Relaxed structures from a DFT study of interstitial H next to interstitial H in Si2N2O (Cmc21)

They can include metastable forms, forms that only their symmetry keeps from distorting, and reference structures, such as a clean host or a free molecule. Many lattices were held, and may come from another functional. Learned potentials proposed many of the starting structures, and made any amorphous part.

A supercell with the defect (2 H, 32 N, 16 O and 32 Si atoms), relaxed in r2SCAN:
82
Lattice="8.8847 5.501 0 4.4423 -8.2515 4.8559 4.4423 2.7505 -9.7118" pbc="T T T"
Si 7.326 -0.817 -7.288
Si 6.01 1.918 -7.289
Si 11.754 1.947 -7.275
Si 10.441 4.678 -7.28
O 4.438 1.59 -7.037
O 8.873 4.351 -7.031
N 6.943 0.686 -6.531
N 10.858 0.679 -6.528
N 6.392 3.424 -6.538
N 11.349 3.441 -6.519
N 15.315 3.44 -6.521
N 10.815 6.188 -6.53
Si 6.021 -1.92 -4.86
Si 11.746 -1.932 -4.856
Si 7.321 0.824 -4.858
Si 10.468 0.827 -4.858
Si 16.191 0.824 -4.859
Si 6.024 3.562 -4.869
Si 11.757 3.582 -4.857
Si 10.449 6.326 -4.854
O 8.879 -4.347 -4.616
O 13.326 -1.6 -4.644
O 8.894 1.156 -4.62
O 13.331 3.919 -4.627
N 6.376 -3.435 -4.106
N 11.38 -3.438 -4.098
N 6.95 -0.684 -4.099
N 10.831 -0.683 -4.098
N 15.824 -0.688 -4.104
N 6.393 2.061 -4.101
N 11.393 2.069 -4.101
N 10.829 4.82 -4.1
Si 6.007 -3.581 -2.433
Si 11.748 -3.578 -2.427
Si 7.313 -0.835 -2.427
Si 10.454 -0.828 -2.426
Si 16.192 -0.832 -2.432
Si 6.025 1.917 -2.427
Si 11.754 1.921 -2.428
Si 10.463 4.673 -2.428
O 8.884 -1.164 -2.175
O 4.445 1.62 -2.184
O 13.323 1.587 -2.174
O 8.891 4.355 -2.182
N 6.928 -4.826 -1.684
N 6.382 -2.074 -1.675
N 11.379 -2.069 -1.67
N 1.952 0.675 -1.671
N 6.938 0.67 -1.669
N 10.82 0.684 -1.674
N 6.434 3.406 -1.66
N 11.391 3.432 -1.675
Si 7.304 -4.686 -0.017
Si 2.875 -1.924 -0.002
Si 6.021 -1.926 0.001
Si 11.746 -1.927 0.003
Si 1.568 0.824 -0.002
Si 7.313 0.826 0.002
Si 10.453 0.83 0
Si 6.021 3.566 -0.002
O 8.885 -4.381 0.174
O 8.883 1.171 0.247
O 4.448 -1.595 0.253
O 13.318 -1.599 0.256
N 1.937 -0.689 0.749
N 6.937 -6.187 0.754
N 6.4 -3.437 0.752
N 11.376 -3.442 0.755
N 6.956 -0.689 0.757
N 10.815 -0.685 0.755
N 6.375 2.059 0.759
N 11.39 2.066 0.751
H 8.891 -3.326 1.992
Si 7.308 -6.331 2.428
Si 6.027 -3.577 2.426
Si 11.76 -3.584 2.428
Si 10.468 -0.804 2.435
O 4.454 -3.878 2.667
H 8.89 -3.348 2.726
O 8.89 -1.002 2.726
N 6.901 -4.842 3.195
N 11.369 -2.074 3.18

A supercell with the defect (2 H, 32 N, 16 O and 32 Si atoms), relaxed in HSE06:
82
Lattice="8.8847 5.501 0 4.4423 -8.2515 4.8559 4.4423 2.7505 -9.7118" pbc="T T T"
Si 7.323 -0.815 -7.286
Si 6.013 1.921 -7.287
Si 11.752 1.948 -7.275
Si 10.445 4.68 -7.279
O 4.438 1.609 -7.05
O 8.875 4.369 -7.044
N 6.931 0.682 -6.525
N 10.866 0.677 -6.523
N 6.403 3.421 -6.532
N 11.341 3.437 -6.514
N 15.323 3.437 -6.517
N 10.828 6.184 -6.525
Si 6.023 -1.922 -4.858
Si 11.744 -1.934 -4.854
Si 7.318 0.822 -4.857
Si 10.469 0.825 -4.856
Si 16.189 0.823 -4.857
Si 6.025 3.561 -4.867
Si 11.755 3.58 -4.855
Si 10.452 6.324 -4.853
O 8.88 -4.367 -4.624
O 13.326 -1.62 -4.65
O 8.893 1.136 -4.628
O 13.331 3.898 -4.634
N 6.39 -3.431 -4.1
N 11.368 -3.434 -4.094
N 6.937 -0.68 -4.094
N 10.843 -0.679 -4.094
N 15.812 -0.683 -4.099
N 6.404 2.066 -4.096
N 11.379 2.073 -4.097
N 10.841 4.823 -4.095
Si 6.009 -3.578 -2.431
Si 11.746 -3.576 -2.426
Si 7.311 -0.831 -2.425
Si 10.457 -0.826 -2.425
Si 16.19 -0.829 -2.43
Si 6.026 1.919 -2.426
Si 11.751 1.924 -2.427
Si 10.464 4.675 -2.427
O 8.884 -1.144 -2.188
O 4.445 1.635 -2.196
O 13.323 1.608 -2.188
O 8.89 4.372 -2.195
N 6.916 -4.829 -1.679
N 6.394 -2.076 -1.669
N 11.367 -2.073 -1.666
N 1.962 0.673 -1.666
N 6.927 0.668 -1.664
N 10.833 0.68 -1.669
N 6.442 3.404 -1.656
N 11.378 3.429 -1.67
Si 7.302 -4.688 -0.015
Si 2.873 -1.926 -0.001
Si 6.023 -1.928 0.003
Si 11.745 -1.929 0.004
Si 1.571 0.822 0
Si 7.312 0.824 0.004
Si 10.456 0.827 0.001
Si 6.023 3.564 0
O 8.885 -4.397 0.167
O 4.448 -1.614 0.242
O 13.32 -1.619 0.245
O 8.884 1.148 0.236
N 6.925 -6.183 0.759
N 6.41 -3.433 0.757
N 11.365 -3.437 0.759
N 1.95 -0.684 0.755
N 6.942 -0.684 0.762
N 10.83 -0.68 0.76
N 6.389 2.064 0.764
N 11.378 2.07 0.756
H 8.889 -3.33 1.988
Si 7.306 -6.328 2.43
Si 6.029 -3.574 2.428
Si 11.756 -3.581 2.43
Si 10.471 -0.803 2.436
O 4.454 -3.861 2.656
H 8.888 -3.349 2.725
O 8.89 -0.994 2.709
N 6.892 -4.844 3.2
N 11.36 -2.075 3.185

A supercell with the defect (2 H, 32 N, 16 O and 32 Si atoms), relaxed in PBEsol:
82
Lattice="8.8847 5.501 0 4.4423 -8.2515 4.8559 4.4423 2.7505 -9.7118" pbc="T T T"
Si 7.335 -0.821 -7.292
Si 6.004 1.911 -7.293
Si 11.759 1.944 -7.278
Si 10.433 4.673 -7.283
O 4.437 1.548 -7.017
O 8.87 4.311 -7.008
N 6.964 0.69 -6.541
N 10.844 0.682 -6.536
N 6.369 3.427 -6.548
N 11.364 3.445 -6.528
N 15.303 3.444 -6.531
N 10.792 6.192 -6.54
Si 6.017 -1.913 -4.864
Si 11.751 -1.926 -4.86
Si 7.329 0.829 -4.862
Si 10.465 0.833 -4.861
Si 16.195 0.83 -4.862
Si 6.02 3.567 -4.872
Si 11.763 3.589 -4.861
Si 10.441 6.331 -4.857
O 8.879 -4.309 -4.594
O 13.326 -1.56 -4.622
O 8.896 1.195 -4.599
O 13.332 3.959 -4.609
N 6.357 -3.437 -4.116
N 11.398 -3.441 -4.108
N 6.97 -0.687 -4.109
N 10.813 -0.686 -4.108
N 15.842 -0.691 -4.114
N 6.376 2.057 -4.111
N 11.413 2.066 -4.111
N 10.81 4.816 -4.11
Si 6.001 -3.588 -2.437
Si 11.75 -3.584 -2.431
Si 7.319 -0.842 -2.43
Si 10.449 -0.834 -2.43
Si 16.197 -0.84 -2.436
Si 6.021 1.907 -2.431
Si 11.759 1.915 -2.431
Si 10.457 4.665 -2.432
O 8.885 -1.205 -2.154
O 13.323 1.547 -2.152
O 4.445 1.576 -2.166
O 8.89 4.316 -2.162
N 6.948 -4.823 -1.695
N 6.362 -2.071 -1.685
N 11.397 -2.066 -1.68
N 1.932 0.677 -1.681
N 6.958 0.671 -1.678
N 10.8 0.687 -1.684
N 6.417 3.405 -1.67
N 11.411 3.435 -1.685
Si 7.307 -4.682 -0.021
Si 2.882 -1.917 -0.006
Si 6.017 -1.919 -0.002
Si 11.75 -1.921 0.001
Si 1.562 0.829 -0.005
Si 7.319 0.833 0
Si 10.447 0.837 -0.003
Si 6.015 3.572 -0.006
O 8.885 -4.344 0.198
O 4.45 -1.557 0.276
O 13.317 -1.563 0.281
O 8.883 1.211 0.271
N 6.954 -6.191 0.744
N 6.383 -3.44 0.742
N 11.392 -3.445 0.745
N 1.918 -0.692 0.739
N 6.977 -0.692 0.748
N 10.795 -0.687 0.745
N 6.353 2.055 0.75
N 11.411 2.063 0.741
H 8.89 -3.385 1.994
Si 7.313 -6.339 2.424
Si 6.027 -3.582 2.422
Si 11.762 -3.591 2.425
Si 10.466 -0.808 2.433
O 4.459 -3.913 2.689
H 8.889 -3.283 2.744
O 8.891 -1.023 2.76
N 6.919 -4.842 3.186
N 11.386 -2.072 3.171

A supercell with the defect (2 H, 32 N, 16 O and 32 Si atoms), relaxed in RPBE:
82
Lattice="8.8847 5.501 0 4.4423 -8.2515 4.8559 4.4423 2.7505 -9.7118" pbc="T T T"
Si 7.344 -0.827 -7.294
Si 5.997 1.9 -7.295
Si 11.764 1.94 -7.277
Si 10.424 4.666 -7.283
O 4.436 1.497 -7.001
O 8.869 4.259 -6.992
N 6.991 0.696 -6.551
N 6.346 3.429 -6.559
N 10.82 0.687 -6.546
N 11.386 3.454 -6.535
N 15.282 3.453 -6.539
N 10.763 6.198 -6.549
Si 6.012 -1.902 -4.865
Si 11.755 -1.92 -4.859
Si 7.335 0.839 -4.864
Si 10.46 0.843 -4.862
Si 16.2 0.839 -4.863
Si 6.015 3.574 -4.876
Si 11.769 3.6 -4.862
Si 10.434 6.342 -4.858
O 8.878 -4.259 -4.578
O 13.325 -1.515 -4.602
O 8.897 1.247 -4.583
O 13.333 4.011 -4.594
N 11.422 -3.448 -4.116
N 6.997 -0.691 -4.117
N 10.787 -0.69 -4.116
N 15.867 -0.697 -4.124
N 6.349 2.052 -4.12
N 11.438 2.064 -4.119
N 15.215 2.06 -4.126
N 10.784 4.813 -4.118
Si 5.992 -3.597 -2.439
Si 11.756 -3.594 -2.432
Si 7.326 -0.853 -2.43
Si 10.442 -0.843 -2.43
Si 16.201 -0.849 -2.437
Si 6.016 1.896 -2.432
Si 11.765 1.905 -2.432
Si 10.452 4.655 -2.433
O 8.885 -1.258 -2.138
O 4.446 1.521 -2.149
O 13.321 1.495 -2.137
O 8.892 4.261 -2.146
N 6.968 -4.82 -1.707
N 6.336 -2.066 -1.693
N 11.424 -2.062 -1.688
N 1.905 0.681 -1.69
N 6.987 0.674 -1.686
N 10.773 0.692 -1.693
N 6.396 3.405 -1.676
N 11.439 3.44 -1.695
Si 7.312 -4.673 -0.026
Si 2.889 -1.908 -0.008
Si 6.012 -1.91 -0.003
Si 11.755 -1.912 0
Si 1.555 0.837 -0.007
Si 7.327 0.842 0
Si 10.442 0.847 -0.003
Si 6.009 3.578 -0.006
O 8.885 -4.295 0.192
O 4.45 -1.504 0.293
O 13.316 -1.511 0.299
O 8.884 1.263 0.289
N 6.98 -6.195 0.734
N 11.418 -3.45 0.736
N 6.358 -3.444 0.733
N 1.891 -0.699 0.729
N 7.005 -0.696 0.74
N 10.768 -0.691 0.737
N 6.328 2.049 0.742
N 11.439 2.058 0.731
H 8.887 -3.332 2.006
Si 7.319 -6.35 2.423
Si 6.021 -3.591 2.421
Si 11.771 -3.601 2.424
Si 10.463 -0.812 2.433
O 4.46 -3.965 2.706
H 8.887 -3.342 2.74
O 8.892 -1.052 2.785
N 6.941 -4.842 3.179
N 11.412 -2.068 3.161
